Relaxed surfaces of NaW3Re4Al4O27 (Pc)

Miller indices refer to the conventional cell with roughly a = 36.0 Å, b = 5.4 Å, c = 5.2 Å, beta = 90.0°. A slab's termination, or an adsorbate's site, needn't be the most stable one. Unless it was free, the lattice is the bulk crystal's, which may come from another functional.

A (100) slab (8 Al, 2 Na, 54 O, 8 Re and 6 W atoms), relaxed in r2SCAN with the first 52 atoms held:
78
Lattice="5.2215 0 0 0 5.3721 0 0 0 49.028" pbc="T T F"
O 0.061 2.702 13.141
O 2.672 2.67 13.141
O 0.029 0.017 13.168
Re 1.35 1.344 13.187
Re 3.961 4.028 13.187
O 2.639 5.355 13.168
O 1.355 1.375 15.056
O 3.966 3.997 15.056
O 0.049 0.003 16.88
Re 1.36 1.343 16.902
O 0.057 2.69 16.948
O 2.668 2.682 16.948
Re 3.971 4.029 16.902
O 2.66 5.369 16.88
O 1.36 1.275 18.797
O 3.971 4.097 18.797
Al 1.147 0.865 20.415
Al 3.757 4.507 20.415
O 4.635 0.632 20.907
O 2.024 4.74 20.907
O 2.026 2.05 21.449
O 4.637 3.322 21.449
Al 3.76 1.824 21.943
Al 1.149 3.548 21.943
O 3.969 1.483 23.575
O 1.359 3.889 23.575
Al 3.762 1.826 25.208
Al 1.151 3.546 25.208
O 2.026 2.048 25.699
O 4.637 3.324 25.699
O 4.639 0.636 26.245
O 2.028 4.737 26.245
Al 1.15 0.863 26.737
Al 3.761 4.509 26.737
O 1.401 1.257 28.355
O 4.012 4.115 28.355
W 1.636 1.306 30.236
O 3.034 2.418 30.194
O 0.424 2.954 30.194
W 4.247 4.066 30.236
O 5.115 0.263 30.3
O 2.505 5.109 30.3
O 1.426 1.399 32.118
O 4.037 3.973 32.118
O 0.067 0.023 33.964
Re 1.386 1.345 33.997
O 0.106 2.702 34.02
O 2.717 2.67 34.02
Re 3.997 4.027 33.997
O 2.678 5.349 33.964
O 1.404 1.317 35.858
O 4.014 4.055 35.858
O 1.365 1.393 7.542
Na 3.957 1.378 7.484
Na 1.346 3.994 7.484
O 3.976 3.98 7.542
O 4.987 0.282 9.375
W 1.352 1.346 9.384
O 2.947 2.403 9.434
O 0.336 2.969 9.434
W 3.963 4.026 9.384
O 2.377 5.091 9.375
O 1.35 1.316 11.309
O 3.961 4.056 11.309
Re 1.408 1.342 37.681
Re 4.019 4.03 37.681
O 0.098 0.004 37.791
O 0.107 2.691 37.764
O 2.717 2.682 37.764
O 2.709 5.368 37.791
O 1.406 1.358 39.793
O 4.017 4.014 39.793
W 1.406 1.345 41.518
W 4.017 4.027 41.518
O 2.712 0.001 41.915
O 0.1 2.685 41.93
O 2.711 2.687 41.93
O 0.101 5.371 41.915

A (100) slab (8 Al, 2 Na, 54 O, 8 Re and 6 W atoms), relaxed in r2SCAN with the first 52 atoms held:
78
Lattice="5.2215 0 0 0 5.3721 0 0 0 49.0291" pbc="T T F"
O 1.355 1.375 13.184
O 3.966 3.997 13.184
O 0.049 0.003 15.008
Re 1.36 1.343 15.03
Re 3.971 4.029 15.03
O 2.66 5.369 15.008
O 0.057 2.69 15.076
O 2.668 2.682 15.076
O 1.36 1.275 16.925
O 3.971 4.097 16.925
Al 1.147 0.865 18.543
Al 3.757 4.507 18.543
O 4.635 0.632 19.035
O 2.024 4.74 19.035
O 2.026 2.05 19.577
O 4.637 3.322 19.577
Al 3.76 1.824 20.071
Al 1.149 3.548 20.071
O 3.969 1.483 21.703
O 1.359 3.889 21.703
Al 3.762 1.826 23.336
Al 1.151 3.546 23.336
O 2.026 2.048 23.827
O 4.637 3.324 23.827
O 4.639 0.636 24.373
O 2.028 4.737 24.373
Al 1.15 0.863 24.866
Al 3.761 4.509 24.866
O 1.401 1.257 26.483
O 4.012 4.115 26.483
O 3.034 2.418 28.322
O 0.424 2.954 28.322
O 5.115 0.263 28.428
W 1.636 1.306 28.364
W 4.247 4.066 28.364
O 2.505 5.109 28.428
O 1.426 1.399 30.246
O 4.037 3.973 30.246
O 0.067 0.023 32.093
Re 1.386 1.345 32.125
O 0.106 2.702 32.149
O 2.717 2.67 32.149
Re 3.997 4.027 32.125
O 2.678 5.349 32.093
O 1.404 1.317 33.986
O 4.014 4.055 33.986
Re 1.408 1.342 35.841
Re 4.019 4.03 35.841
O 0.084 0.018 35.893
O 0.121 2.704 35.869
O 2.731 2.668 35.869
O 2.695 5.354 35.893
O 0.046 0 7.109
O 2.657 0 7.109
O 0.046 2.686 7.125
O 2.657 2.686 7.125
W 1.351 1.341 7.519
W 3.962 4.032 7.519
O 1.351 1.327 9.245
O 3.962 4.045 9.245
O 0.045 2.686 11.25
O 2.656 2.686 11.25
O 0.045 0 11.279
O 2.656 0 11.279
Re 1.35 1.344 11.349
Re 3.961 4.028 11.349
O 1.376 1.38 37.729
O 3.987 3.992 37.729
O 4.849 0.339 39.538
O 2.238 5.033 39.538
W 1.113 1.372 39.622
W 3.724 4 39.622
O 2.878 2.383 39.68
O 0.267 2.989 39.68
O 1.317 1.204 41.448
O 3.927 4.168 41.448
Na 3.748 1.219 41.544
Na 1.137 4.153 41.544
